Relaxed structures from a DFT study of a 3-layer stack of MoSi2N4 in AbBcBbA BcCaCcB AbBcBbA stacking; sites lettered from the bottom, anions in capitals

They can include metastable forms, forms that only their symmetry keeps from distorting, and reference structures, such as a clean host or a free molecule. Many lattices were held, and may come from another functional.

A free-standing sheet (3 Mo, 12 N and 6 Si atoms), relaxed in r2SCAN+rVV10:
21
Lattice="2.5036 -1.4454 0 2.5036 1.4454 0 0 0 42" pbc="T T F"
N 0 0 7.585
Si 1.669 0 8.08
N 1.669 0 9.815
Mo 3.338 0 11.061
N 1.669 0 12.308
Si 1.669 0 14.042
N 0 0 14.534
N 1.669 0 17.526
Si 3.338 0 18.02
N 3.338 0 19.754
Mo 0 0 21
N 3.338 0 22.246
Si 3.338 0 23.98
N 1.669 0 24.474
N 0 0 27.466
Si 1.669 0 27.958
N 1.669 0 29.692
Mo 3.338 0 30.939
N 1.669 0 32.185
Si 1.669 0 33.92
N 0 0 34.415

A free-standing sheet (3 Mo, 12 N and 6 Si atoms), relaxed in rev-vdW-DF2:
21
Lattice="2.5144 -1.4517 0 2.5144 1.4517 0 0 0 42" pbc="T T F"
N 0 0 7.53
Si 1.676 0 8.032
N 1.676 0 9.777
Mo 3.353 0 11.023
N 1.676 0 12.268
Si 1.676 0 14.013
N 0 0 14.513
N 1.676 0 17.508
Si 3.353 0 18.01
N 3.353 0 19.754
Mo 0 0 21
N 3.353 0 22.246
Si 3.353 0 23.99
N 1.676 0 24.492
N 0 0 27.487
Si 1.676 0 27.987
N 1.676 0 29.732
Mo 3.353 0 30.977
N 1.676 0 32.223
Si 1.676 0 33.968
N 0 0 34.47

A free-standing sheet (3 Mo, 12 N and 6 Si atoms), relaxed in optB86b-vdW:
21
Lattice="2.5139 -1.4514 0 2.5139 1.4514 0 0 0 42" pbc="T T F"
N 0 0 7.528
Si 1.676 0 8.033
N 1.676 0 9.778
Mo 3.352 0 11.024
N 1.676 0 12.27
Si 1.676 0 14.015
N 0 0 14.518
N 1.676 0 17.505
Si 3.352 0 18.009
N 3.352 0 19.754
Mo 0 0 21
N 3.352 0 22.246
Si 3.352 0 23.991
N 1.676 0 24.495
N 0 0 27.482
Si 1.676 0 27.985
N 1.676 0 29.73
Mo 3.352 0 30.976
N 1.676 0 32.222
Si 1.676 0 33.967
N 0 0 34.472

A free-standing sheet (3 Mo, 12 N and 6 Si atoms), relaxed in LDA:
21
Lattice="2.4929 -1.4392 0 2.4929 1.4392 0 0 0 42" pbc="T T F"
N 0 0 7.63
Si 1.662 0 8.125
N 1.662 0 9.858
Mo 3.324 0 11.088
N 1.662 0 12.319
Si 1.662 0 14.052
N 0 0 14.545
N 1.662 0 17.542
Si 3.324 0 18.037
N 3.324 0 19.769
Mo 0 0 21
N 3.324 0 22.231
Si 3.324 0 23.963
N 1.662 0 24.458
N 0 0 27.455
Si 1.662 0 27.948
N 1.662 0 29.681
Mo 3.324 0 30.912
N 1.662 0 32.142
Si 1.662 0 33.875
N 0 0 34.37
